Relaxed point defects in K29Li3Si32 (R-3)

Each is one defect in a periodic cell, named by the atoms that it adds and removes. Nearby atoms may have rearranged, and its site needn't be the most stable one. Unless it was free, the lattice is the bulk crystal's, which may come from another functional.

K in place of one Si atom (K30Li3Si31, charge -3), relaxed in r2SCAN+rVV10:
64
Lattice="-8.7668 5.0615 7.3472 -8.7668 -5.0615 -7.3472 0 -10.123 7.3472" pbc="T T T"
K -8.253 -4.758 -6.784
Si -10.545 -4.686 -4.599
Si -9.046 -6.733 -4.37
Si -8.742 -4.801 -3.066
K -8.172 -7.309 -0.865
K -11.132 -4.556 -0.766
K -7.581 -11.294 -0.632
K -7.153 -3.297 -0.596
Si -11.072 -9.168 -0.528
Si -4.158 -5.037 -0.481
Si -10.997 -1.184 -0.426
K -15.101 -2.76 0.012
Li -8.706 -0.052 -0.04
K -3.652 -0.706 0.169
Si -10.935 -7.532 1.272
Si -5.711 -5.722 1.257
Si -9.724 -9.601 1.385
Si -9.724 -2.215 1.373
Si -4.426 -3.734 1.501
Si -12.107 -1.939 1.521
Si -12.099 -9.671 1.631
Si -3.308 -5.838 1.662
Si -10.733 -0.021 1.691
K -6.765 -8.576 2.635
K -12.864 -4.993 2.556
K -6.693 -1.541 2.788
K -6.667 -12.366 2.953
K -3.191 -8.993 3.338
K -14.703 -8.151 3.276
K -8.277 1.626 3.387
K -0.253 -5.058 3.466
K -8.846 -5.034 3.469
K -4.573 2.283 3.503
K -9.796 -11.806 3.93
K -14.548 -1.252 3.856
K -12.071 2.017 4.105
K -3.155 -2.154 4.208
K -10.728 -8.475 4.504
K -4.848 -5.201 4.582
K -10.761 -1.618 4.613
Si -14.106 -4.225 5.523
Si -6.607 -10.203 5.711
Si -13.113 -6.397 5.671
Si -11.73 -4.468 5.833
Si -5.307 -8.218 5.855
Si -7.684 -8.017 5.908
Si -5.535 -0.537 5.923
Si -6.775 -2.642 6.016
Si -7.915 -0.545 5.976
K -13.527 -9.322 7.156
K -2.375 -7.447 7.322
Li -13.137 -2.552 7.279
Li -4.49 -2.587 7.396
K -9.986 1.637 7.643
Si -13.258 -5.128 7.653
Si -6.462 -8.926 7.814
K -10.399 -6.934 7.812
K -6.463 -5.571 7.912
K -9.592 -2.881 7.967
Si -6.732 -1.124 7.956
Si -8.874 -5.244 10.307
Si -8.865 -3.684 12.121
Si -7.37 -5.595 12.161
Si -9.741 -5.895 12.461

K in place of one Si atom (K30Li3Si31, charge +2, atomic moments summing to 0.4 μB), relaxed in r2SCAN+rVV10:
64
Lattice="-8.7668 5.0615 7.3472 -8.7668 -5.0615 -7.3472 0 -10.123 7.3472" pbc="T T T"
Si -10.41 -4.643 -4.487
Si -8.868 -6.612 -4.382
Si -8.418 -4.614 -3.348
K -7.794 -11.213 -0.878
K -8.02 -7.289 -0.763
Si -4.211 -4.982 -0.555
K -11.096 -4.61 -0.642
Si -10.891 -9.197 -0.536
K -7.184 -3.18 -0.48
Si -11.143 -1.249 -0.377
K -15.065 -2.939 -0.06
Li -4.393 -7.624 0.021
Li -8.857 -0.034 0.017
K -3.711 -0.688 0.052
K -8.389 -14.881 0.436
Si -10.695 -7.598 1.298
Si -5.676 -5.607 1.27
Si -9.628 -9.74 1.418
Si -4.348 -3.645 1.417
Si -3.25 -5.764 1.542
Si -9.903 -2.16 1.497
Si -12.005 -9.649 1.598
Si -12.296 -2.001 1.553
Si -11.003 0.001 1.702
K -6.753 -11.77 2.704
K -6.92 -8.265 2.724
K -12.771 -5.119 2.687
K -6.741 -1.632 2.769
K -14.715 -8.246 3.231
K -3.168 -8.874 3.283
K -8.398 1.524 3.359
K -4.697 2.272 3.519
K -8.78 -4.913 3.836
K -14.394 -1.401 4.018
K -9.83 -11.682 4.076
K -3.049 -2.286 4.125
K -12.303 2.138 4.104
K -10.779 -8.401 4.543
K -4.732 -5.237 4.555
K -10.8 -1.67 4.721
Si -14.17 -4.288 5.641
Si -6.743 -10.213 5.659
Si -5.397 -8.252 5.818
Si -13.256 -6.479 5.771
Si -5.441 -0.669 5.786
Si -7.826 -0.643 5.93
Si -7.766 -8.026 5.98
Si -6.687 -2.746 5.993
Si -11.823 -4.602 6.085
K -13.69 -9.473 6.991
K -2.507 -7.422 7.261
Li -4.34 -2.654 7.373
K -9.965 1.579 7.421
Si -6.497 -9.041 7.788
Si -13.464 -5.209 7.794
K -10.433 -6.954 7.915
K -6.417 -5.628 7.905
Si -6.563 -1.199 7.881
K -9.486 -2.921 7.968
Si -8.805 -5.278 10.318
K -8.886 -0.081 10.576
Si -8.881 -3.727 12.122
Si -7.417 -5.693 12.22
Si -9.818 -5.933 12.402

K in place of one Si atom (K30Li3Si31, charge -2, atomic moments summing to 0.4 μB), relaxed in r2SCAN+rVV10:
64
Lattice="-8.7668 5.0615 7.3472 -8.7668 -5.0615 -7.3472 0 -10.123 7.3472" pbc="T T T"
K -8.316 -4.733 -6.788
Si -10.565 -4.705 -4.542
Si -9.02 -6.744 -4.396
Si -8.658 -4.778 -3.163
K -8.143 -7.299 -0.884
K -11.099 -4.575 -0.824
K -7.613 -11.274 -0.658
K -7.145 -3.274 -0.623
Si -11.038 -9.163 -0.515
Si -4.193 -5.041 -0.478
Si -11.025 -1.189 -0.449
K -15.162 -2.792 0.034
Li -8.731 -0.042 -0.035
K -3.651 -0.702 0.17
Si -10.878 -7.506 1.266
Si -5.741 -5.713 1.269
Si -9.773 -2.226 1.349
Si -9.699 -9.59 1.404
Si -4.446 -3.729 1.497
Si -12.155 -1.951 1.49
Si -12.072 -9.616 1.65
Si -3.335 -5.835 1.668
Si -10.781 -0.029 1.676
K -12.84 -5.015 2.561
K -6.772 -8.539 2.665
K -6.722 -1.545 2.768
K -6.59 -12.251 2.888
K -3.184 -8.993 3.342
K -14.72 -8.133 3.272
K -8.297 1.632 3.385
K -0.245 -5.073 3.459
K -8.831 -5.024 3.475
K -4.558 2.288 3.538
K -9.738 -11.803 3.934
K -14.524 -1.282 3.866
K -3.145 -2.208 4.198
K -12.039 2.001 4.157
K -10.722 -8.471 4.522
K -4.833 -5.213 4.598
K -10.796 -1.637 4.608
Si -14.101 -4.255 5.524
Si -6.629 -10.187 5.716
Si -13.118 -6.424 5.688
Si -5.305 -8.22 5.87
Si -7.682 -7.992 5.944
Si -11.727 -4.504 5.861
Si -7.924 -0.565 5.947
Si -5.541 -0.558 5.883
Si -6.774 -2.66 6.005
K -13.587 -9.343 7.152
K -2.374 -7.428 7.344
Li -13.152 -2.566 7.3
Li -4.461 -2.574 7.388
K -10.009 1.61 7.623
Si -13.277 -5.15 7.67
Si -6.464 -8.934 7.825
K -10.396 -6.928 7.852
K -6.428 -5.566 7.935
Si -6.728 -1.136 7.924
K -9.59 -2.883 7.973
Si -8.831 -5.233 10.318
Si -8.868 -3.672 12.127
Si -7.362 -5.581 12.192
Si -9.737 -5.89 12.452

Li in place of one Si atom (K29Li4Si31, charge +3), relaxed in r2SCAN+rVV10:
64
Lattice="-8.7668 5.0615 7.3472 -8.7668 -5.0615 -7.3472 0 -10.123 7.3472" pbc="T T T"
Si -9.128 -6.578 -4.619
Si -10.395 -4.621 -4.428
Si -8.793 -5.121 -2.887
Li -5.267 -2.605 -1.039
K -11.373 -4.552 -0.651
K -7.558 -11.274 -0.616
Si -10.911 -9.146 -0.644
K -7.942 -7.491 -0.612
Si -4.462 -5.03 -0.603
Si -11.111 -1.213 -0.554
K -15.246 -2.902 -0.21
K -7.826 -3.692 -0.058
Li -8.809 -0.097 0.033
K -3.48 -0.495 0.314
K -8.238 -14.697 0.418
Si -10.784 -7.556 1.206
Si -4.599 -3.609 1.33
Si -12.499 -1.773 1.311
Si -9.724 -9.71 1.357
Si -12.102 -9.601 1.444
Si -5.704 -5.733 1.363
Si -3.281 -5.591 1.446
Si -10.143 -2.102 1.494
Si -11.061 0.133 1.498
K -12.737 -4.958 2.589
K -6.729 -8.783 2.669
K -6.885 -1.522 2.703
K -14.701 -8.103 3.148
K -3.08 -8.62 3.22
K -8.436 1.633 3.335
K -8.857 -4.989 3.799
K -14.49 -1.386 3.924
K -9.107 -11.74 4.067
K -3.251 -2.419 4.072
K -10.759 -8.572 4.409
K -4.891 -5.343 4.574
K -10.927 -1.448 4.6
Si -13.037 -6.406 5.644
Si -14.097 -4.282 5.578
Si -5.532 -0.617 5.643
Si -5.276 -8.453 5.819
Si -7.652 -8.355 5.841
Si -7.903 -0.639 5.847
Si -6.507 -10.499 5.899
Si -11.716 -4.45 5.918
Si -6.724 -2.718 5.916
K -13.645 -9.346 6.789
K -2.441 -7.324 7.114
K -10.133 1.577 7.145
Li -13.112 -2.555 7.296
Li -4.408 -2.609 7.28
K -10.197 -6.892 7.621
Si -13.233 -5.183 7.694
Si -6.431 -9.02 7.84
Si -6.575 -1.128 7.779
K -6.463 -5.667 7.873
K -9.492 -2.836 7.886
Si -8.888 -5.174 10.298
K -12.456 -7.236 10.564
K -8.825 -0.131 10.621
K -4.488 -7.424 10.93
Si -7.424 -5.575 12.142
Si -8.847 -3.587 12.087
Si -9.83 -5.776 12.433

Li in place of one Si atom (K29Li4Si31, charge -3), relaxed in r2SCAN+rVV10:
64
Lattice="-8.7668 5.0615 7.3472 -8.7668 -5.0615 -7.3472 0 -10.123 7.3472" pbc="T T T"
Si -8.809 -6.662 -4.636
Si -10.302 -4.624 -4.627
Li -7.591 -4.199 -4.636
Si -8.908 -5.168 -2.771
K -8.083 -7.403 -0.613
K -11.169 -4.576 -0.587
K -7.15 -3.358 -0.631
Si -10.981 -1.207 -0.517
Si -11.051 -9.081 -0.442
Si -4.207 -5.005 -0.431
K -7.43 -11.507 -0.113
Li -8.661 -0.03 -0.012
K -15.149 -2.732 0.053
K -3.598 -0.708 0.164
Si -9.716 -2.128 1.346
Si -10.94 -7.468 1.375
Si -5.677 -5.75 1.37
Si -9.764 -9.549 1.505
Si -4.462 -3.698 1.543
Si -12.104 -1.939 1.453
Si -10.814 0.04 1.571
Si -12.14 -9.576 1.679
Si -3.261 -5.742 1.701
K -12.871 -4.959 2.635
K -6.713 -8.763 2.736
K -6.644 -1.467 2.753
K -3.182 -8.729 3.301
K -14.714 -8.028 3.306
K -8.406 1.661 3.305
K -8.822 -5.015 3.523
K -0.106 -5.004 3.631
K -4.31 2.369 3.659
K -9.058 -11.855 3.99
K -14.462 -1.347 3.982
K -2.914 -2.111 4.161
K -10.745 -8.628 4.588
K -4.775 -5.132 4.644
K -10.817 -1.392 4.564
Si -14.206 -4.348 5.639
Si -6.491 -10.204 5.834
Si -13.015 -6.407 5.752
Si -11.783 -4.363 5.791
Si -5.481 -0.515 5.835
Si -5.244 -8.178 5.917
Si -7.859 -0.496 5.896
Si -7.628 -8.044 5.958
Si -6.733 -2.602 5.987
K -13.637 -9.331 7.303
Li -13.134 -2.517 7.298
K -17.31 -9.945 7.438
Li -4.453 -2.523 7.391
K -2.36 -7.352 7.476
K -10.034 1.601 7.503
Si -13.131 -5.084 7.709
K -10.332 -6.889 7.75
Si -6.385 -8.867 7.889
K -6.401 -5.533 7.933
K -9.595 -2.735 7.856
Si -6.674 -1.064 7.885
Si -8.881 -5.089 10.047
K -13.086 -7.48 11.013
Si -7.467 -5.582 11.91
Si -8.908 -3.624 11.932
Si -9.882 -5.847 12.084

Li in place of one Si atom (K29Li4Si31, charge +2, atomic moments summing to 0.4 μB), relaxed in r2SCAN+rVV10:
64
Lattice="-8.7668 5.0615 7.3472 -8.7668 -5.0615 -7.3472 0 -10.123 7.3472" pbc="T T T"
Si -9.008 -6.677 -4.62
Si -10.399 -4.589 -4.497
Si -8.702 -5.032 -3.058
Li -5.212 -2.567 -1.024
K -8.031 -7.448 -0.75
K -11.33 -4.558 -0.755
K -7.587 -11.286 -0.587
Si -10.979 -9.146 -0.63
Si -4.472 -5.021 -0.606
Si -11.059 -1.229 -0.562
K -7.806 -3.657 -0.18
K -15.309 -2.905 -0.095
Li -8.774 -0.107 0.021
K -3.452 -0.488 0.312
K -8.225 -14.725 0.491
Si -10.82 -7.52 1.183
Si -5.758 -5.72 1.331
Si -12.44 -1.819 1.298
Si -9.736 -9.65 1.353
Si -3.326 -5.632 1.443
Si -4.599 -3.626 1.356
Si -12.113 -9.577 1.489
Si -10.082 -2.108 1.485
Si -11.037 0.113 1.489
K -12.765 -4.984 2.573
K -6.737 -8.739 2.652
K -6.855 -1.536 2.725
K -14.743 -8.116 3.171
K -3.081 -8.627 3.269
K -8.428 1.614 3.356
K -8.845 -4.976 3.739
K -14.487 -1.386 3.886
K -9.091 -11.759 3.999
K -3.144 -2.253 4.049
K -10.757 -8.577 4.413
K -4.833 -5.261 4.562
K -10.944 -1.458 4.597
Si -14.115 -4.302 5.588
Si -13.06 -6.43 5.663
Si -5.573 -0.618 5.692
Si -5.267 -8.392 5.835
Si -7.645 -8.349 5.84
Si -6.461 -10.467 5.865
Si -11.731 -4.472 5.909
Si -6.773 -2.723 5.945
Si -7.948 -0.644 5.877
K -13.643 -9.41 6.783
K -10.136 1.594 7.239
K -2.433 -7.339 7.256
Li -13.154 -2.56 7.294
Li -4.439 -2.595 7.28
K -10.186 -6.896 7.621
Si -13.231 -5.188 7.705
Si -6.419 -9.021 7.835
Si -6.638 -1.147 7.812
K -6.447 -5.663 7.876
K -9.538 -2.849 7.911
Si -8.884 -5.187 10.311
K -12.452 -7.259 10.553
K -8.877 -0.064 10.642
K -4.467 -7.545 10.963
Si -8.861 -3.625 12.127
Si -7.436 -5.61 12.166
Si -9.836 -5.818 12.437

Li in place of one Si atom (K29Li4Si31, charge -2, atomic moments summing to 0.3 μB), loosely relaxed in r2SCAN+rVV10:
64
Lattice="-8.7668 5.0615 7.3472 -8.7668 -5.0615 -7.3472 0 -10.123 7.3472" pbc="T T T"
Si -8.748 -6.643 -4.61
Si -10.256 -4.565 -4.606
Li -7.564 -4.19 -4.595
Si -8.899 -5.157 -2.751
K -8.083 -7.391 -0.626
K -11.181 -4.567 -0.585
K -7.174 -3.344 -0.601
Si -11.042 -9.081 -0.456
Si -4.221 -4.99 -0.459
Si -11.015 -1.187 -0.504
K -7.492 -11.517 -0.153
K -15.158 -2.76 0.05
Li -8.683 -0.02 -0.021
K -3.592 -0.694 0.168
Si -5.682 -5.729 1.35
Si -10.92 -7.469 1.362
Si -9.755 -2.092 1.367
Si -9.749 -9.549 1.49
Si -4.456 -3.684 1.519
Si -12.144 -1.924 1.463
Si -10.854 0.07 1.581
Si -12.123 -9.575 1.671
Si -3.263 -5.734 1.66
K -12.878 -4.973 2.649
K -6.711 -8.706 2.722
K -6.658 -1.48 2.757
K -3.149 -8.686 3.301
K -14.723 -8.047 3.279
K -8.391 1.652 3.304
K -8.818 -5.022 3.515
K -0.117 -5.014 3.618
K -4.329 2.394 3.669
K -9.105 -11.817 4.02
K -14.437 -1.379 4.026
K -2.895 -2.089 4.129
K -10.741 -8.605 4.573
K -4.776 -5.126 4.622
K -10.799 -1.418 4.585
Si -14.232 -4.378 5.677
Si -6.495 -10.218 5.789
Si -13.046 -6.441 5.767
Si -11.809 -4.402 5.842
Si -5.479 -0.527 5.818
Si -5.243 -8.191 5.891
Si -7.626 -8.059 5.929
Si -7.857 -0.503 5.897
Si -6.733 -2.611 5.988
K -13.671 -9.368 7.253
Li -13.141 -2.525 7.307
Li -4.443 -2.526 7.378
K -17.344 -9.976 7.456
K -2.378 -7.348 7.473
K -10.023 1.6 7.504
K -10.297 -6.881 7.74
Si -13.163 -5.12 7.743
Si -6.386 -8.908 7.852
K -6.389 -5.555 7.917
K -9.574 -2.743 7.866
Si -6.661 -1.066 7.879
Si -8.849 -5.088 10.068
K -12.963 -7.468 11.039
Si -7.459 -5.596 11.942
Si -8.897 -3.63 11.959
Si -9.874 -5.851 12.096

Si in place of one K atom (K28Li3Si33, charge +3), relaxed in r2SCAN+rVV10:
64
Lattice="-8.7668 5.0615 7.3472 -8.7668 -5.0615 -7.3472 0 -10.123 7.3472" pbc="T T T"
Si -8.659 -6.514 -5.329
Si -10.1 -4.444 -5.324
Si -7.587 -4.226 -5.327
K -4.391 -2.53 -3.675
Si -8.78 -5.065 -3.487
Si -10.937 -8.998 -0.52
K -7.996 -7.337 -0.49
Si -4.287 -4.962 -0.522
K -11.139 -4.597 -0.484
K -7.195 -3.243 -0.487
Si -11.108 -1.219 -0.521
Li -4.393 -7.592 -0.001
Li -8.776 0.001 0
Si -0.007 0 0
K -7.497 -11.535 0.079
K -15.026 -2.93 0.076
K -3.808 -0.719 0.069
Si -10.816 -7.46 1.379
Si -5.678 -5.627 1.378
Si -9.835 -2.091 1.381
Si -9.748 -9.59 1.473
Si -4.368 -3.638 1.472
Si -12.213 -1.955 1.468
Si -12.127 -9.501 1.565
Si -3.255 -5.744 1.562
Si -10.949 0.064 1.563
K -6.78 -8.572 2.759
K -12.816 -5.033 2.759
K -6.735 -1.578 2.76
K -3.201 -8.68 3.338
K -14.695 -8.08 3.337
K -8.433 1.576 3.335
K -8.774 -5.063 3.672
K -0.01 -5.063 3.674
K -4.392 2.533 3.679
K -9.119 -11.699 4.012
K -2.861 -2.039 4.012
K -14.351 -1.444 4.01
K -10.816 -8.543 4.588
K -4.737 -5.091 4.587
K -10.773 -1.551 4.587
Si -6.604 -10.185 5.783
Si -14.299 -4.38 5.786
Si -5.424 -0.617 5.785
Si -5.338 -8.168 5.878
Si -13.184 -6.485 5.875
Si -7.804 -0.533 5.875
Si -7.715 -8.029 5.965
Si -11.876 -4.495 5.969
Si -6.733 -2.661 5.969
K -13.743 -9.403 7.277
K -2.529 -7.191 7.273
Li -4.392 -2.529 7.348
K -10.056 1.41 7.27
K -10.355 -6.878 7.833
K -6.41 -5.525 7.834
K -9.557 -2.785 7.836
Si -6.444 -8.903 7.868
Si -13.266 -5.161 7.869
Si -6.616 -1.123 7.869
Si -8.772 -5.057 10.834
Si -9.963 -5.901 12.672
Si -7.451 -5.677 12.672
Si -8.9 -3.61 12.677

Si in place of one K atom (K28Li3Si33, charge -1), relaxed in r2SCAN+rVV10:
64
Lattice="-8.7668 5.0615 7.3472 -8.7668 -5.0615 -7.3472 0 -10.123 7.3472" pbc="T T T"
Si -8.64 -6.11 -5.083
Si -10.498 -4.544 -4.517
Si -7.186 -4.176 -4.414
Si -8.799 -5.075 -2.902
K -11.144 -4.566 -0.656
K -7.098 -3.323 -0.641
Si -10.968 -9.05 -0.525
K -8.001 -7.389 -0.526
Si -4.153 -5.027 -0.518
Si -11.15 -1.171 -0.543
K -7.567 -11.524 -0.291
Li -8.756 -0.046 -0.052
K -15.225 -2.74 -0.011
K -3.495 -0.552 0.097
Si -8.842 -13.989 1.297
Si -10.871 -7.471 1.323
Si -5.601 -5.696 1.331
Si -9.817 -2.124 1.279
Si -9.733 -9.567 1.447
Si -4.352 -3.658 1.428
Si -12.205 -1.994 1.433
Si -12.109 -9.563 1.567
Si -3.18 -5.738 1.6
Si -10.948 0.022 1.569
K -12.895 -5.067 2.65
K -6.685 -8.723 2.696
K -6.648 -1.493 2.704
K -3.102 -8.803 3.303
K -14.754 -8.206 3.298
K -8.432 1.671 3.306
K -8.83 -5.128 3.478
K -12.875 2.431 3.795
K -9.133 -11.732 3.974
K -2.795 -2.175 4.069
K -14.342 -1.55 4.061
K -10.723 -1.574 4.544
K -10.851 -8.606 4.569
K -4.779 -5.128 4.571
Si -6.518 -10.242 5.739
Si -14.248 -4.418 5.68
Si -5.326 -8.184 5.829
Si -13.147 -6.528 5.803
Si -5.452 -0.57 5.801
Si -7.709 -8.11 5.879
Si -11.835 -4.531 5.873
Si -6.739 -2.638 5.946
Si -7.835 -0.52 5.864
K -2.425 -7.296 7.189
Li -13.091 -2.58 7.318
Li -4.426 -2.552 7.331
K -9.983 1.69 7.305
K -14.086 -9.41 7.459
Si -6.444 -8.935 7.798
K -10.338 -6.91 7.831
Si -13.244 -5.184 7.766
K -9.531 -2.887 7.848
K -6.453 -5.582 7.859
Si -6.654 -1.111 7.854
Si -8.777 -5.141 10.242
K -8.84 -0.315 10.849
K -4.519 -7.547 11.045
Si -7.492 -5.619 12.241
Si -8.91 -3.688 12.176
Si -9.876 -5.875 12.274

Si in place of one K atom (K28Li3Si33, charge -3), relaxed in r2SCAN+rVV10:
64
Lattice="-8.7668 5.0615 7.3472 -8.7668 -5.0615 -7.3472 0 -10.123 7.3472" pbc="T T T"
Si -8.616 -6.386 -4.983
Si -10.009 -4.408 -4.951
Si -7.622 -4.179 -4.923
K -13.152 -2.53 -3.663
Si -8.761 -5.037 -2.9
Si -10.973 -9.032 -0.519
K -8.058 -7.326 -0.542
Si -4.223 -4.978 -0.509
K -11.086 -4.567 -0.522
K -7.165 -3.273 -0.532
Si -11.126 -1.19 -0.48
K -7.589 -11.885 0.028
Li -4.393 -7.594 0.004
K -15.272 -2.716 0.049
K -3.489 -0.581 0.044
Li -8.777 0 -0.001
Si -9.76 -9.611 1.449
Si -10.871 -7.496 1.385
Si -5.621 -5.657 1.366
Si -9.814 -2.041 1.417
Si -4.348 -3.629 1.459
Si -12.203 -1.976 1.498
Si -12.137 -9.578 1.568
Si -3.191 -5.711 1.571
Si -11.006 0.085 1.6
K -6.777 -8.65 2.716
K -6.652 -1.505 2.747
K -12.9 -5.041 2.762
K -3.078 -8.74 3.314
K -14.828 -8.184 3.339
K -8.431 1.671 3.299
K -8.768 -5.064 3.674
K -0.005 -5.059 3.678
K -9.125 -11.793 4.048
K -2.723 -1.933 4.001
K -14.481 -1.394 4.038
K -10.904 -8.617 4.598
K -4.651 -5.079 4.592
K -10.778 -1.478 4.629
Si -6.547 -10.206 5.744
Si -14.367 -4.414 5.787
Si -5.417 -0.539 5.778
Si -7.74 -8.08 5.926
Si -5.351 -8.146 5.851
Si -13.209 -6.496 5.891
Si -7.794 -0.512 5.898
Si -11.936 -4.468 5.989
Si -6.678 -2.624 5.965
Si -0.006 -10.122 7.342
K -14.065 -9.54 7.302
K -2.281 -7.4 7.288
Li -4.391 -2.527 7.347
K -9.969 1.757 7.325
Si -6.432 -8.933 7.825
K -10.381 -6.85 7.868
K -6.466 -5.558 7.877
Si -13.331 -5.153 7.863
K -9.494 -2.793 7.894
Si -6.578 -1.083 7.867
Si -8.802 -5.092 10.244
K -13.153 -7.595 11.01
Si -9.918 -5.943 12.289
Si -7.531 -5.703 12.283
Si -8.932 -3.73 12.315

Si in place of one K atom (K28Li3Si33, charge -5), relaxed in r2SCAN+rVV10:
64
Lattice="-8.7668 5.0615 7.3472 -8.7668 -5.0615 -7.3472 0 -10.123 7.3472" pbc="T T T"
Si -8.619 -6.455 -4.588
Si -10.033 -4.461 -4.586
Si -7.596 -4.236 -4.602
K -4.387 -2.534 -3.672
Si -8.733 -5.047 -2.671
Si -11.073 -9.307 -0.607
Si -3.873 -4.973 -0.598
Si -11.248 -0.946 -0.578
K -8.096 -7.318 -0.317
K -11.051 -4.503 -0.336
K -7.094 -3.345 -0.326
K -7.726 -11.67 -0.003
K -14.986 -2.693 -0.004
K -3.601 -0.827 -0.013
Li -8.763 -0.019 0.005
Si -10.954 -7.629 1.202
Si -5.405 -5.669 1.204
Si -9.873 -1.92 1.245
Si -4.147 -3.695 1.431
Si -12.259 -9.696 1.492
Si -9.882 -9.705 1.45
Si -2.97 -5.765 1.513
Si -12.212 -1.811 1.452
Si -11.02 0.24 1.544
K -7.165 -8.07 2.879
K -12.232 -4.941 2.9
K -6.909 -2.133 2.895
K -3.264 -8.696 3.2
K -14.681 -8.05 3.204
K -8.378 1.522 3.209
Si -8.768 -5.026 3.635
K -13.142 -12.643 3.678
K -9.149 -11.645 4.134
K -2.84 -2.084 4.135
K -14.271 -1.428 4.136
K -10.606 -7.944 4.437
K -5.303 -5.175 4.435
K -10.391 -2.014 4.476
Si -6.503 -10.383 5.807
Si -14.547 -4.361 5.819
Si -5.274 -0.441 5.841
Si -5.321 -8.324 5.887
Si -13.379 -6.435 5.907
Si -7.651 -0.421 5.894
Si -7.66 -8.237 6.114
Si -12.116 -4.464 6.139
Si -6.587 -2.503 6.128
K -17.526 -10.124 7.343
K -2.545 -7.437 7.343
Li -13.146 -2.535 7.344
Li -4.387 -2.539 7.34
K -9.803 1.551 7.337
K -13.922 -9.302 7.358
K -10.451 -6.801 7.692
K -6.484 -5.631 7.673
K -9.431 -2.817 7.652
Si -6.274 -9.186 7.924
Si -13.658 -5.157 7.936
Si -6.451 -0.827 7.944
Si -8.801 -5.082 10.01
K -8.757 -0.003 11.005
Si -9.936 -5.89 11.943
Si -7.499 -5.667 11.923
Si -8.91 -3.672 11.924

Si in place of one K atom (K28Li3Si33, charge +2, atomic moments summing to 0.4 μB), relaxed in r2SCAN+rVV10:
64
Lattice="-8.7668 5.0615 7.3472 -8.7668 -5.0615 -7.3472 0 -10.123 7.3472" pbc="T T T"
Si -8.659 -6.471 -5.175
Si -10.077 -4.473 -5.159
Si -7.636 -4.24 -5.183
Si -8.771 -5.063 -3.257
Si -10.944 -9.019 -0.511
K -8.007 -7.331 -0.498
Si -4.262 -4.961 -0.514
K -11.121 -4.588 -0.497
K -7.191 -3.264 -0.495
Si -11.121 -1.201 -0.515
K -7.524 -11.619 0.048
Li -4.39 -7.593 -0.001
Li -8.775 0.001 0
Si -0.031 -0.001 0.001
K -15.089 -2.869 0.061
K -3.723 -0.695 0.05
Si -10.827 -7.474 1.382
Si -5.652 -5.636 1.383
Si -9.84 -2.072 1.381
Si -9.742 -9.596 1.475
Si -4.362 -3.633 1.472
Si -12.221 -1.955 1.47
Si -12.124 -9.527 1.573
Si -3.225 -5.727 1.567
Si -10.972 0.076 1.568
K -6.721 -1.56 2.75
K -6.771 -8.592 2.752
K -12.833 -5.032 2.751
K -3.186 -8.681 3.325
K -14.711 -8.095 3.33
K -8.438 1.595 3.325
K -4.387 -12.651 3.674
K -8.769 -5.063 3.673
K -0.015 -5.062 3.667
K -4.391 2.528 3.681
K -9.113 -11.716 4.023
K -2.847 -2.029 4.022
K -14.371 -1.438 4.017
K -10.827 -8.559 4.598
K -4.711 -5.094 4.596
K -10.779 -1.534 4.596
Si -6.58 -10.197 5.78
Si -14.32 -4.396 5.777
Si -5.423 -0.587 5.778
Si -5.33 -8.167 5.877
Si -13.187 -6.493 5.875
Si -7.806 -0.526 5.873
Si -7.71 -8.048 5.966
Si -11.894 -4.492 5.968
Si -6.714 -2.644 5.962
K -13.83 -9.428 7.297
K -2.468 -7.254 7.303
Li -4.389 -2.528 7.348
K -10.033 1.499 7.283
K -10.356 -6.858 7.848
K -6.422 -5.531 7.841
K -9.536 -2.793 7.844
Si -6.43 -8.918 7.862
Si -13.291 -5.164 7.861
Si -6.604 -1.104 7.86
Si -8.765 -5.058 10.604
Si -9.938 -5.882 12.506
Si -7.497 -5.652 12.531
Si -8.922 -3.653 12.521

Si in place of one K atom (K28Li3Si33, charge -4, atomic moments summing to 0.3 μB), relaxed in r2SCAN+rVV10:
64
Lattice="-8.7668 5.0615 7.3472 -8.7668 -5.0615 -7.3472 0 -10.123 7.3472" pbc="T T T"
Si -8.626 -6.448 -4.59
Si -10.049 -4.461 -4.592
Si -7.616 -4.222 -4.602
K -4.383 -2.534 -3.667
Si -8.753 -5.035 -2.672
Si -11.072 -9.342 -0.623
Si -3.923 -4.951 -0.57
Si -11.294 -0.897 -0.583
K -8.099 -7.326 -0.349
K -11.05 -4.49 -0.305
K -7.145 -3.336 -0.28
K -7.709 -11.657 -0.033
K -15.005 -2.666 -0.037
K -3.564 -0.841 -0.027
Li -8.767 -0.006 0.001
Si -10.958 -7.641 1.157
Si -5.42 -5.661 1.224
Si -9.894 -1.853 1.204
Si -9.858 -9.702 1.434
Si -12.236 -9.708 1.487
Si -3.006 -5.766 1.537
Si -4.16 -3.684 1.468
Si -12.231 -1.796 1.451
Si -11.065 0.277 1.542
K -7.19 -8.056 2.921
K -12.277 -4.969 2.854
K -6.905 -2.11 2.915
K -3.244 -8.714 3.216
K -14.687 -8.077 3.183
K -8.378 1.528 3.198
Si -8.759 -5.055 3.608
K -13.144 -12.645 3.676
K -9.155 -11.654 4.147
K -14.288 -1.411 4.12
K -2.837 -2.056 4.159
K -10.609 -7.975 4.417
K -10.338 -2.075 4.421
K -5.26 -5.154 4.478
Si -6.469 -10.408 5.81
Si -14.512 -4.358 5.798
Si -5.298 -0.429 5.849
Si -5.299 -8.335 5.892
Si -13.37 -6.447 5.87
Si -7.675 -0.425 5.911
Si -7.637 -8.279 6.145
Si -12.1 -4.474 6.118
Si -6.58 -2.49 6.181
Li -13.145 -2.534 7.342
Li -4.384 -2.537 7.343
K -13.97 -9.285 7.375
K -2.52 -7.466 7.369
K -9.822 1.541 7.362
K -10.405 -6.808 7.647
K -6.477 -5.643 7.651
K -9.43 -2.801 7.701
Si -6.236 -9.224 7.93
Si -13.604 -5.178 7.907
Si -6.456 -0.791 7.963
Si -8.779 -5.097 10.011
K -8.764 0 11.007
Si -9.917 -5.902 11.943
Si -7.484 -5.666 11.932
Si -8.904 -3.677 11.923
K -8.765 -5.057 14.69
